Relaxed structures from a DFT study of an adlayer of NiCp on Ni-terminated δ-Ni2Si(100) (axes b < a < c)

They can include metastable forms and reference structures, such as a clean host or a free molecule. Learned potentials proposed many of the starting structures, and made any amorphous part.

A slab (C10H10Ni74Si36), relaxed in rev-vdW-DF2 with the first 48 atoms held:
130
Lattice="13.1821 0 0 -5.6624 11.904 0 0 0 27.5" pbc="T T F"
Ni -0.02 1.707 6
Ni 10.021 3.691 6
Ni 6.881 5.675 6
Ni 3.74 7.659 6
Ni 0.599 9.643 6
Ni -2.542 11.627 6
Ni 4.464 1.849 6.646
Ni 1.323 3.833 6.646
Ni -1.818 5.817 6.646
Ni 8.223 7.801 6.646
Ni 5.083 9.785 6.646
Ni 1.942 11.769 6.646
Si 8.826 1.8 6.872
Si 5.686 3.784 6.872
Si 2.545 5.768 6.872
Si -0.596 7.752 6.872
Si -3.737 9.736 6.872
Si 6.305 11.72 6.872
Si 2.235 1.8 7.232
Si -0.905 3.784 7.232
Si 9.136 5.768 7.232
Si 5.995 7.752 7.232
Si 2.854 9.736 7.232
Si -0.286 11.72 7.232
Ni 11.055 1.849 7.459
Ni 7.914 3.833 7.459
Ni 4.773 5.817 7.459
Ni 1.632 7.801 7.459
Ni -1.508 9.785 7.459
Ni -4.649 11.769 7.459
Ni 6.571 1.707 8.104
Ni 3.43 3.691 8.104
Ni 0.289 5.675 8.104
Ni -2.851 7.659 8.104
Ni 7.19 9.643 8.104
Ni 4.049 11.627 8.104
Ni 3.47 0.277 8.508
Ni 0.33 2.261 8.508
Ni 10.371 4.245 8.508
Ni 7.23 6.229 8.508
Ni 4.09 8.213 8.508
Ni 0.949 10.197 8.508
Ni 12.169 0.135 9.154
Ni 9.028 2.119 9.154
Ni 5.887 4.103 9.154
Ni 2.747 6.087 9.154
Ni -0.394 8.071 9.154
Ni -3.535 10.055 9.154
Si 7.799 0.179 9.276
Si 8.423 8.112 9.28
Si 4.662 2.188 9.383
Si 1.526 4.154 9.367
Si -1.599 6.143 9.387
Si 5.288 10.108 9.355
Si 1.185 0.149 9.788
Si 11.239 2.124 9.788
Si 8.089 4.104 9.781
Si 4.939 6.089 9.795
Si 1.807 8.066 9.796
Si -1.342 10.061 9.786
Ni 5.545 0.124 9.898
Ni 2.426 2.091 9.938
Ni -0.724 4.08 9.937
Ni 9.34 6.052 9.907
Ni 6.164 8.046 9.894
Ni 3.048 10.016 9.891
Ni 10.064 0.196 10.592
Ni 6.865 2.235 10.605
Ni 3.748 4.215 10.553
Ni 0.626 6.185 10.553
Ni -2.509 8.159 10.58
Ni 7.476 10.156 10.59
Ni 0.629 9.701 10.925
Ni 0.036 1.795 11.025
Ni 6.914 5.726 10.953
Ni 10.064 3.755 11.055
Ni 3.757 7.688 11.078
Ni -2.498 11.692 11.057
Ni 8.216 7.792 11.464
Ni 1.933 11.751 11.462
Ni 4.497 1.873 11.645
Ni 1.323 3.834 11.6
Ni -1.811 5.86 11.646
Ni 5.078 9.778 11.621
Si 8.814 1.779 11.985
Si -3.739 9.725 12.038
Ni 11.087 1.822 12.211
Ni 7.882 3.85 12.236
Si 9.166 5.758 12.22
Si 5.976 7.762 12.209
Si 2.883 9.703 12.201
Ni -4.686 11.786 12.21
Si -0.316 11.751 12.209
Si 2.251 1.805 12.272
Si -0.907 3.802 12.27
Si 2.527 5.754 12.277
Ni 4.81 5.754 12.255
Ni 1.54 7.818 12.254
Ni -1.468 9.753 12.252
Si 6.231 11.596 12.352
Si 5.66 3.67 12.52
Si -0.702 7.673 12.586
Ni 3.397 3.69 12.933
Ni 0.301 5.644 12.939
Ni -3.02 7.717 13.015
Ni 7.277 9.558 13.011
Ni 3.929 11.686 13.015
Ni 6.702 1.604 13.052
Ni 7.205 6.199 13.329
Ni 0.957 10.211 13.297
C 9.218 7.947 14.834
C 9.073 0.722 14.87
C 7.824 1.505 14.887
C 8.367 9.15 14.852
C 6.741 0.601 14.982
C 7.013 8.764 14.98
C 1.599 11.128 14.97
C 3.067 11.256 14.951
H 10.041 1.147 15.138
C 8.3 6.816 15.06
C 6.97 7.295 15.113
H -4.42 10.146 15.054
H 7.791 2.558 15.169
H 5.732 0.851 15.312
H 6.203 9.415 15.312
H 3.733 10.451 15.265
H 8.641 5.845 15.423
H -3.016 7.972 15.389
H 6.12 6.761 15.544
H 1.142 10.382 15.638

A slab (C15H15Ni75Si36), relaxed in rev-vdW-DF2 with the first 48 atoms held:
141
Lattice="13.1821 0 0 -5.6624 11.904 0 0 0 27.5" pbc="T T F"
Ni -0.02 1.707 6
Ni 10.021 3.691 6
Ni 6.881 5.675 6
Ni 3.74 7.659 6
Ni 0.599 9.643 6
Ni -2.542 11.627 6
Ni 4.464 1.849 6.646
Ni 1.323 3.833 6.646
Ni -1.818 5.817 6.646
Ni 8.223 7.801 6.646
Ni 5.083 9.785 6.646
Ni 1.942 11.769 6.646
Si 8.826 1.8 6.872
Si 5.686 3.784 6.872
Si 2.545 5.768 6.872
Si -0.596 7.752 6.872
Si -3.737 9.736 6.872
Si 6.305 11.72 6.872
Si 2.235 1.8 7.232
Si -0.905 3.784 7.232
Si 9.136 5.768 7.232
Si 5.995 7.752 7.232
Si 2.854 9.736 7.232
Si -0.286 11.72 7.232
Ni 11.055 1.849 7.459
Ni 7.914 3.833 7.459
Ni 4.773 5.817 7.459
Ni 1.632 7.801 7.459
Ni -1.508 9.785 7.459
Ni -4.649 11.769 7.459
Ni 6.571 1.707 8.104
Ni 3.43 3.691 8.104
Ni 0.289 5.675 8.104
Ni -2.851 7.659 8.104
Ni 7.19 9.643 8.104
Ni 4.049 11.627 8.104
Ni 3.47 0.277 8.508
Ni 0.33 2.261 8.508
Ni 10.371 4.245 8.508
Ni 7.23 6.229 8.508
Ni 4.09 8.213 8.508
Ni 0.949 10.197 8.508
Ni 12.169 0.135 9.154
Ni 9.028 2.119 9.154
Ni 5.887 4.103 9.154
Ni 2.747 6.087 9.154
Ni -0.394 8.071 9.154
Ni -3.535 10.055 9.154
Si 4.662 2.155 9.273
Si 8.42 8.114 9.272
Si 7.816 0.172 9.357
Si 1.519 4.158 9.372
Si -1.607 6.145 9.355
Si 5.277 10.117 9.368
Si 1.179 0.152 9.782
Si 11.225 2.131 9.801
Si 8.118 4.11 9.773
Si 4.949 6.114 9.759
Si 1.814 8.08 9.798
Si -1.329 10.068 9.788
Ni 5.563 0.107 9.904
Ni 2.428 2.097 9.899
Ni -0.728 4.084 9.902
Ni 9.335 6.05 9.894
Ni 6.169 8.055 9.905
Ni 3.039 10.021 9.946
Ni 0.612 6.18 10.538
Ni 10.05 0.247 10.556
Ni 6.957 2.213 10.563
Ni 3.725 4.26 10.574
Ni -2.505 8.148 10.591
Ni 7.471 10.184 10.582
Ni 0.024 1.793 10.99
Ni 6.904 5.702 10.974
Ni 0.646 9.715 11.035
Ni 10.02 3.704 11.104
Ni 3.764 7.604 11.091
Ni -2.561 11.677 11.067
Ni 4.446 1.802 11.498
Ni 8.223 7.795 11.458
Ni 1.366 3.818 11.624
Ni -1.834 5.822 11.611
Ni 5.04 9.71 11.606
Ni 1.916 11.802 11.603
Si 5.667 3.716 11.809
Si -3.78 9.74 12.037
Si 2.245 1.786 12.216
Si -0.929 3.793 12.182
Si 9.168 5.778 12.203
Si 5.979 7.742 12.212
Ni 1.58 7.78 12.222
Ni -1.503 9.779 12.21
Si -0.287 11.723 12.227
Si 8.801 1.763 12.297
Ni 11.104 1.764 12.287
Si 2.564 5.717 12.292
Si 2.811 9.723 12.27
Si 6.204 11.517 12.307
Ni -4.742 11.803 12.274
Ni 7.882 3.866 12.385
Ni 4.848 5.771 12.4
Si -0.689 7.672 12.353
Ni 0.303 5.65 12.888
Ni 3.991 11.575 12.908
Ni 6.494 1.748 12.979
Ni 3.546 3.618 12.967
Ni -2.964 7.744 13.017
Ni 7.271 9.508 12.999
Ni 7.275 6.245 13.378
Ni 0.308 2.31 13.536
Ni 5.95 4.161 13.996
H 3.45 2.685 14.791
C -3.751 8.675 14.836
C 7.969 8.874 14.833
H 5.77 1.277 14.903
H 10.961 1.801 15.002
C 4.431 3.116 15.038
C -3.466 7.299 15.006
H -3.043 9.488 14.999
C 12.025 1.998 15.116
C 5.677 2.36 15.083
C 7.396 7.545 15.097
C -0.125 1.015 15.213
C 8.44 6.593 15.164
H 7.253 11.844 15.153
C -0.547 3.284 15.266
H -1.067 4.24 15.264
H -2.511 6.889 15.338
C 1.114 1.687 15.422
H 7.565 9.724 15.4
C 0.855 3.094 15.455
H 6.374 7.404 15.452
H 2.076 1.2 15.566
H 1.582 3.885 15.616
H 8.373 5.586 15.57
C 4.668 4.373 15.69
C 6.641 3.179 15.763
H 3.934 5.165 15.819
H 7.67 2.892 15.966
C 6.019 4.404 16.134
H 6.489 5.226 16.665

A slab (C15H15Ni75Si36), relaxed in rev-vdW-DF2 with the first 48 atoms held:
141
Lattice="13.1821 0 0 -5.6624 11.904 0 0 0 27.5" pbc="T T F"
Ni -0.02 1.707 6
Ni 10.021 3.691 6
Ni 6.881 5.675 6
Ni 3.74 7.659 6
Ni 0.599 9.643 6
Ni -2.542 11.627 6
Ni 4.464 1.849 6.646
Ni 1.323 3.833 6.646
Ni -1.818 5.817 6.646
Ni 8.223 7.801 6.646
Ni 5.083 9.785 6.646
Ni 1.942 11.769 6.646
Si 8.826 1.8 6.872
Si 5.686 3.784 6.872
Si 2.545 5.768 6.872
Si -0.596 7.752 6.872
Si -3.737 9.736 6.872
Si 6.305 11.72 6.872
Si 2.235 1.8 7.232
Si -0.905 3.784 7.232
Si 9.136 5.768 7.232
Si 5.995 7.752 7.232
Si 2.854 9.736 7.232
Si -0.286 11.72 7.232
Ni 11.055 1.849 7.459
Ni 7.914 3.833 7.459
Ni 4.773 5.817 7.459
Ni 1.632 7.801 7.459
Ni -1.508 9.785 7.459
Ni -4.649 11.769 7.459
Ni 6.571 1.707 8.104
Ni 3.43 3.691 8.104
Ni 0.289 5.675 8.104
Ni -2.851 7.659 8.104
Ni 7.19 9.643 8.104
Ni 4.049 11.627 8.104
Ni 3.47 0.277 8.508
Ni 0.33 2.261 8.508
Ni 10.371 4.245 8.508
Ni 7.23 6.229 8.508
Ni 4.09 8.213 8.508
Ni 0.949 10.197 8.508
Ni 12.169 0.135 9.154
Ni 9.028 2.119 9.154
Ni 5.887 4.103 9.154
Ni 2.747 6.087 9.154
Ni -0.394 8.071 9.154
Ni -3.535 10.055 9.154
Si 7.797 0.176 9.274
Si 4.65 2.172 9.347
Si -1.621 6.13 9.273
Si 1.539 4.151 9.359
Si 8.431 8.133 9.367
Si 5.292 10.103 9.376
Si 1.183 0.147 9.806
Si 11.249 2.135 9.756
Si 8.078 4.135 9.774
Si 4.953 6.095 9.796
Si 1.821 8.077 9.78
Si -1.334 10.067 9.794
Ni 5.559 0.109 9.896
Ni 2.413 2.087 9.938
Ni -0.707 4.069 9.898
Ni 9.306 6.068 9.904
Ni 6.193 8.041 9.905
Ni 3.04 10.04 9.903
Ni 7.504 10.148 10.542
Ni 10.101 0.242 10.574
Ni 6.863 2.268 10.562
Ni 3.759 4.224 10.552
Ni 0.652 6.162 10.596
Ni -2.561 8.182 10.571
Ni 10.037 3.717 10.976
Ni 3.809 7.745 10.987
Ni -2.499 11.694 11.037
Ni -0.09 1.706 11.107
Ni 6.89 5.684 11.092
Ni 0.642 9.654 11.066
Ni -1.819 5.807 11.459
Ni 1.9 11.74 11.499
Ni 4.494 1.836 11.587
Ni 1.276 3.761 11.596
Ni 8.242 7.789 11.625
Ni 5.051 9.83 11.63
Si 8.777 1.749 11.821
Si -0.577 7.717 12.035
Si -0.902 3.781 12.209
Si 9.119 5.786 12.209
Ni 1.713 7.747 12.247
Si 6.016 7.742 12.184
Ni -1.53 9.773 12.227
Si 2.835 9.757 12.222
Ni -4.645 11.702 12.226
Si -0.297 11.711 12.214
Si 2.237 1.752 12.262
Si 5.656 3.749 12.272
Si 2.42 5.598 12.27
Ni 4.682 5.833 12.284
Si 6.25 11.723 12.312
Ni 10.976 1.903 12.435
Ni 7.95 3.816 12.367
Si -3.771 9.599 12.426
Ni 3.41 3.619 12.896
Ni 7.156 9.644 12.902
Ni 6.613 1.66 12.974
Ni 0.184 5.708 13.015
Ni -2.721 7.538 12.999
Ni 3.931 11.711 12.965
Ni 10.382 4.278 13.382
Ni 4.148 8.243 13.536
Ni 8.992 2.214 14.011
C -0.583 6.661 14.836
C -2.036 6.906 14.837
H 6.313 0.979 14.878
H 2.871 11.326 14.914
C -0.341 5.276 15.004
H 0.141 7.458 15
C 8.521 0.49 15.149
C 7.343 1.34 15.054
C -2.652 5.599 15.101
H 5.019 5.865 15.051
C 4.624 6.874 15.148
C -1.64 4.612 15.164
H 2.407 6.54 15.16
C 3.243 7.231 15.218
H 0.594 4.823 15.337
C 5.393 8.073 15.291
H 6.479 8.138 15.313
H -2.416 7.791 15.364
C 3.155 8.643 15.4
C 4.486 9.165 15.445
H 9.503 5.489 15.451
H 2.233 9.21 15.513
H 11.445 3.609 15.576
H 4.773 10.203 15.594
C 7.687 2.595 15.67
C 9.546 1.236 15.814
H 7.015 3.444 15.771
H 10.548 0.877 16.038
C 9.025 2.524 16.138
H 9.558 3.316 16.656

A slab (C15H15Ni75Si36), relaxed in rev-vdW-DF2 with the first 48 atoms held:
141
Lattice="13.1821 0 0 -5.6624 11.904 0 0 0 27.5" pbc="T T F"
Ni -0.02 1.707 6
Ni 10.021 3.691 6
Ni 6.881 5.675 6
Ni 3.74 7.659 6
Ni 0.599 9.643 6
Ni -2.542 11.627 6
Ni 4.464 1.849 6.646
Ni 1.323 3.833 6.646
Ni -1.818 5.817 6.646
Ni 8.223 7.801 6.646
Ni 5.083 9.785 6.646
Ni 1.942 11.769 6.646
Si 8.826 1.8 6.872
Si 5.686 3.784 6.872
Si 2.545 5.768 6.872
Si -0.596 7.752 6.872
Si -3.737 9.736 6.872
Si 6.305 11.72 6.872
Si 2.235 1.8 7.232
Si -0.905 3.784 7.232
Si 9.136 5.768 7.232
Si 5.995 7.752 7.232
Si 2.854 9.736 7.232
Si -0.286 11.72 7.232
Ni 11.055 1.849 7.459
Ni 7.914 3.833 7.459
Ni 4.773 5.817 7.459
Ni 1.632 7.801 7.459
Ni -1.508 9.785 7.459
Ni -4.649 11.769 7.459
Ni 6.571 1.707 8.104
Ni 3.43 3.691 8.104
Ni 0.289 5.675 8.104
Ni -2.851 7.659 8.104
Ni 7.19 9.643 8.104
Ni 4.049 11.627 8.104
Ni 3.47 0.277 8.508
Ni 0.33 2.261 8.508
Ni 10.371 4.245 8.508
Ni 7.23 6.229 8.508
Ni 4.09 8.213 8.508
Ni 0.949 10.197 8.508
Ni 12.169 0.135 9.154
Ni 9.028 2.119 9.154
Ni 5.887 4.103 9.154
Ni 2.747 6.087 9.154
Ni -0.394 8.071 9.154
Ni -3.535 10.055 9.154
Si 7.797 0.175 9.273
Si -1.621 6.129 9.271
Si 4.651 2.171 9.35
Si 1.54 4.151 9.36
Si 8.43 8.133 9.366
Si 5.293 10.102 9.378
Si 1.184 0.147 9.804
Si 11.248 2.134 9.759
Si 8.078 4.136 9.773
Si 4.954 6.094 9.796
Si 1.821 8.076 9.78
Si -1.333 10.067 9.793
Ni 5.56 0.108 9.896
Ni 2.414 2.087 9.94
Ni -0.706 4.069 9.897
Ni 9.306 6.069 9.903
Ni 6.193 8.04 9.905
Ni 3.041 10.038 9.904
Ni 7.504 10.149 10.541
Ni 10.1 0.236 10.577
Ni 6.861 2.27 10.561
Ni 3.76 4.223 10.553
Ni 0.652 6.162 10.597
Ni -2.561 8.182 10.57
Ni 10.037 3.722 10.974
Ni 3.808 7.74 10.987
Ni -2.498 11.694 11.036
Ni -0.085 1.706 11.104
Ni 6.89 5.684 11.093
Ni 0.643 9.652 11.066
Ni -1.819 5.809 11.457
Ni 1.904 11.734 11.497
Ni 4.498 1.834 11.593
Ni 1.276 3.76 11.597
Ni 8.242 7.789 11.624
Ni 5.051 9.825 11.634
Si 8.776 1.751 11.811
Si -0.577 7.717 12.034
Si -0.901 3.783 12.207
Si 9.118 5.786 12.208
Si 6.017 7.74 12.185
Ni -1.53 9.772 12.227
Si 2.839 9.751 12.226
Ni -4.645 11.702 12.224
Si -0.295 11.708 12.212
Si 2.238 1.751 12.264
Si 5.659 3.742 12.281
Si 2.42 5.597 12.265
Ni 4.684 5.827 12.288
Ni 1.712 7.745 12.25
Si 6.25 11.72 12.31
Ni 10.979 1.904 12.419
Ni 7.95 3.816 12.37
Si -3.77 9.6 12.423
Ni 3.409 3.617 12.896
Ni 7.159 9.645 12.9
Ni 6.626 1.646 12.972
Ni 0.181 5.709 13.017
Ni -2.724 7.54 12.996
Ni 3.931 11.713 12.974
Ni 10.384 4.282 13.38
Ni 4.145 8.217 13.536
Ni 9.011 2.221 13.998
C -0.599 6.673 14.838
C -2.053 6.909 14.838
H 6.448 0.783 14.854
H 3.105 11.275 14.868
C 7.447 1.209 15.045
C -0.348 5.29 15.008
H 4.819 5.734 15.008
H 0.119 7.478 14.996
C 8.688 0.444 15.091
C -2.661 5.598 15.101
C 4.516 6.773 15.12
C -1.643 4.618 15.167
H 2.279 6.637 15.155
C 3.173 7.251 15.211
H 0.59 4.844 15.343
C 5.39 7.896 15.274
H 6.478 7.863 15.278
H -2.439 7.793 15.363
C 3.214 8.661 15.419
H 9.495 5.481 15.451
C 4.587 9.062 15.458
H 11.448 3.615 15.579
H 2.347 9.304 15.556
H 4.966 10.068 15.62
C 7.708 2.466 15.691
C 9.666 1.248 15.765
H 6.977 3.26 15.827
H 10.695 0.955 15.961
C 9.058 2.483 16.133
H 9.541 3.301 16.66

A slab (C15H15Ni75Si36), relaxed in rev-vdW-DF2 with the first 48 atoms held:
141
Lattice="13.1821 0 0 -5.6624 11.904 0 0 0 27.5" pbc="T T F"
Ni -0.02 1.707 6
Ni 10.021 3.691 6
Ni 6.881 5.675 6
Ni 3.74 7.659 6
Ni 0.599 9.643 6
Ni -2.542 11.627 6
Ni 4.464 1.849 6.646
Ni 1.323 3.833 6.646
Ni -1.818 5.817 6.646
Ni 8.223 7.801 6.646
Ni 5.083 9.785 6.646
Ni 1.942 11.769 6.646
Si 8.826 1.8 6.872
Si 5.686 3.784 6.872
Si 2.545 5.768 6.872
Si -0.596 7.752 6.872
Si -3.737 9.736 6.872
Si 6.305 11.72 6.872
Si 2.235 1.8 7.232
Si -0.905 3.784 7.232
Si 9.136 5.768 7.232
Si 5.995 7.752 7.232
Si 2.854 9.736 7.232
Si -0.286 11.72 7.232
Ni 11.055 1.849 7.459
Ni 7.914 3.833 7.459
Ni 4.773 5.817 7.459
Ni 1.632 7.801 7.459
Ni -1.508 9.785 7.459
Ni -4.649 11.769 7.459
Ni 6.571 1.707 8.104
Ni 3.43 3.691 8.104
Ni 0.289 5.675 8.104
Ni -2.851 7.659 8.104
Ni 7.19 9.643 8.104
Ni 4.049 11.627 8.104
Ni 3.47 0.277 8.508
Ni 0.33 2.261 8.508
Ni 10.371 4.245 8.508
Ni 7.23 6.229 8.508
Ni 4.09 8.213 8.508
Ni 0.949 10.197 8.508
Ni 12.169 0.135 9.154
Ni 9.028 2.119 9.154
Ni 5.887 4.103 9.154
Ni 2.747 6.087 9.154
Ni -0.394 8.071 9.154
Ni -3.535 10.055 9.154
Si -1.624 6.131 9.224
Si 7.803 0.199 9.343
Si 4.661 2.159 9.285
Si 1.526 4.154 9.34
Si 5.307 10.104 9.338
Si 8.425 8.143 9.383
Si 1.182 0.126 9.812
Si 11.217 2.115 9.813
Si 8.092 4.108 9.791
Si 4.946 6.096 9.781
Si 1.811 8.075 9.789
Ni 3.049 10.043 9.827
Si -1.334 10.06 9.776
Ni 5.558 0.095 9.926
Ni 2.4 2.08 9.887
Ni -0.718 4.064 9.864
Ni 9.305 6.077 9.879
Ni 6.187 8.032 9.929
Ni 10.022 0.222 10.598
Ni 6.917 2.198 10.593
Ni 3.701 4.205 10.578
Ni 0.649 6.168 10.578
Ni -2.542 8.217 10.602
Ni 7.515 10.157 10.559
Ni 3.771 7.733 11.01
Ni -2.513 11.616 11.006
Ni -0.029 1.702 11.09
Ni 10.03 3.729 11.077
Ni 6.907 5.715 11.067
Ni 0.602 9.668 11.051
Ni -1.823 5.819 11.381
Ni 4.436 1.816 11.466
Ni 1.286 3.808 11.583
Ni 8.25 7.802 11.631
Ni 5.119 9.784 11.568
Ni 1.896 11.781 11.57
Si 5.635 3.758 12.022
Si 2.918 9.675 12.038
Si -0.928 3.714 12.137
Si -0.633 7.696 12.064
Si 2.185 1.802 12.186
Ni 4.707 5.834 12.21
Si 9.097 5.753 12.157
Ni 10.956 1.808 12.297
Ni 7.894 3.789 12.293
Si 2.423 5.646 12.332
Si 6.003 7.742 12.26
Ni 1.613 7.76 12.278
Ni -4.632 11.685 12.294
Si -0.264 11.661 12.277
Si 6.254 11.659 12.346
Si 8.694 1.689 12.366
Ni -1.522 9.759 12.359
Si -3.754 9.598 12.534
Ni 7.163 9.604 12.941
Ni 6.353 1.767 13.037
Ni 3.458 3.632 12.976
Ni 0.103 5.646 12.953
Ni -2.767 7.487 13
Ni 3.943 11.54 12.996
Ni 3.442 0.323 13.361
Ni 10.707 4.773 13.518
Ni 1.353 10.244 13.542
H 3.677 8.606 14.655
C 5.377 2.173 14.823
C 4.499 3.362 14.803
C 3.149 2.952 14.946
C -0.992 5.632 14.946
C 2.877 9.291 14.931
H 4.874 4.365 15.009
H 0.049 6.007 14.966
C -2.188 6.465 14.984
H -2.19 7.568 15.025
C 2.985 10.719 14.998
H 3.929 11.299 15.011
C 4.472 1.037 15.077
C 3.133 1.489 15.11
H 2.327 3.595 15.263
C -1.388 4.301 15.315
H 1.165 7.91 15.315
C 1.545 8.926 15.266
H 6.3 2.259 15.415
H -0.718 3.448 15.402
C 9.902 5.616 15.363
C 1.695 11.221 15.408
H 4.809 0.081 15.467
H 2.292 0.942 15.54
H 8.872 5.943 15.486
H 7.137 0.359 15.612
C 10.391 4.292 15.556
C 0.82 10.115 15.592
H 9.799 3.428 15.848
H -0.206 10.143 15.949

A slab (C20H20Ni76Si36), relaxed in rev-vdW-DF2 with the first 48 atoms held:
152
Lattice="13.1821 0 0 -5.6624 11.904 0 0 0 27.5" pbc="T T F"
Ni -0.02 1.707 6
Ni 10.021 3.691 6
Ni 6.881 5.675 6
Ni 3.74 7.659 6
Ni 0.599 9.643 6
Ni -2.542 11.627 6
Ni 4.464 1.849 6.646
Ni 1.323 3.833 6.646
Ni -1.818 5.817 6.646
Ni 8.223 7.801 6.646
Ni 5.083 9.785 6.646
Ni 1.942 11.769 6.646
Si 8.826 1.8 6.872
Si 5.686 3.784 6.872
Si 2.545 5.768 6.872
Si -0.596 7.752 6.872
Si -3.737 9.736 6.872
Si 6.305 11.72 6.872
Si 2.235 1.8 7.232
Si -0.905 3.784 7.232
Si 9.136 5.768 7.232
Si 5.995 7.752 7.232
Si 2.854 9.736 7.232
Si -0.286 11.72 7.232
Ni 11.055 1.849 7.459
Ni 7.914 3.833 7.459
Ni 4.773 5.817 7.459
Ni 1.632 7.801 7.459
Ni -1.508 9.785 7.459
Ni -4.649 11.769 7.459
Ni 6.571 1.707 8.104
Ni 3.43 3.691 8.104
Ni 0.289 5.675 8.104
Ni -2.851 7.659 8.104
Ni 7.19 9.643 8.104
Ni 4.049 11.627 8.104
Ni 3.47 0.277 8.508
Ni 0.33 2.261 8.508
Ni 10.371 4.245 8.508
Ni 7.23 6.229 8.508
Ni 4.09 8.213 8.508
Ni 0.949 10.197 8.508
Ni 12.169 0.135 9.154
Ni 9.028 2.119 9.154
Ni 5.887 4.103 9.154
Ni 2.747 6.087 9.154
Ni -0.394 8.071 9.154
Ni -3.535 10.055 9.154
Si 4.657 2.166 9.258
Si -1.622 6.129 9.318
Si 5.285 10.096 9.264
Si 7.812 0.191 9.358
Si 1.528 4.155 9.367
Si 8.427 8.123 9.369
Si 1.193 0.141 9.799
Si 11.233 2.124 9.787
Si 8.087 4.112 9.787
Si 4.947 6.098 9.798
Si 1.817 8.087 9.765
Si -1.332 10.077 9.768
Ni 5.572 0.112 9.889
Ni 2.403 2.097 9.909
Ni -0.713 4.076 9.904
Ni 9.316 6.065 9.913
Ni 6.191 8.029 9.911
Ni 3.038 10.039 9.893
Ni 9.993 0.259 10.585
Ni 6.937 2.189 10.584
Ni 3.713 4.243 10.611
Ni 0.661 6.188 10.553
Ni -2.55 8.215 10.552
Ni 7.566 10.135 10.614
Ni 10.034 3.708 10.988
Ni 3.702 7.696 11.029
Ni 0.616 9.672 11.01
Ni -2.489 11.62 11.035
Ni 0.006 1.772 11.075
Ni 6.931 5.721 11.076
Ni 4.457 1.871 11.435
Ni 5.101 9.78 11.442
Ni -1.858 5.753 11.537
Ni 1.323 3.879 11.649
Ni 8.263 7.812 11.65
Ni 1.92 11.733 11.622
Si -0.629 7.703 11.832
Si 5.678 3.772 12.028
Si 6.3 11.703 12.032
Si 2.221 1.854 12.216
Si -0.888 3.763 12.21
Si 9.115 5.767 12.23
Si 6.049 7.76 12.219
Si 2.833 9.731 12.189
Si -0.278 11.7 12.181
Si 8.72 1.629 12.333
Ni 10.985 1.844 12.278
Ni 7.946 3.765 12.28
Ni 4.749 5.856 12.28
Ni -4.599 11.764 12.286
Si 2.496 5.693 12.403
Ni 1.613 7.79 12.391
Si -3.791 9.654 12.397
Ni -1.516 9.768 12.386
Ni 0.189 5.747 12.948
Ni -2.748 7.599 12.947
Ni 6.403 1.739 13.005
Ni 3.527 3.643 13.034
Ni 7.101 9.703 13.035
Ni 4.147 11.485 13.001
Ni 3.573 0.455 13.391
Ni 4.18 8.329 13.383
Ni 10.329 4.142 13.508
Ni -0.431 8.035 14.025
C 5.607 2.276 14.834
C 4.675 3.422 14.84
H 1.069 10.308 14.813
C 6.368 10.613 14.845
C 4.926 10.932 14.833
C 3.355 2.946 15.029
H 5 4.448 15.017
C 6.537 9.219 15.023
H 7.139 11.363 15.03
C 4.777 1.1 15.102
H 8.954 2.013 15.118
C 4.247 9.657 15.095
C 3.412 1.484 15.186
H 11.653 2.082 15.169
C 9.566 2.908 15.197
C 10.99 2.944 15.208
C 5.203 8.612 15.175
C 0.5 9.481 15.236
C 9.081 4.245 15.284
C -1.789 4.314 15.322
H 8.037 4.548 15.303
H 6.564 2.378 15.363
H 2.506 3.549 15.356
H -0.765 4.671 15.374
C 10.213 5.117 15.369
H 7.456 8.73 15.351
H -1.599 10.295 15.351
H 4.587 11.824 15.377
H 5.199 0.169 15.474
H 10.175 6.199 15.452
H 2.037 7.848 15.463
C -0.906 9.472 15.495
H 3.227 9.614 15.469
C 1.008 8.182 15.555
H 2.626 0.907 15.68
H 5.04 7.644 15.655
C -0.08 7.381 16.028
C -1.26 8.177 15.99
H -2.248 7.887 16.335
H 0.002 6.365 16.401
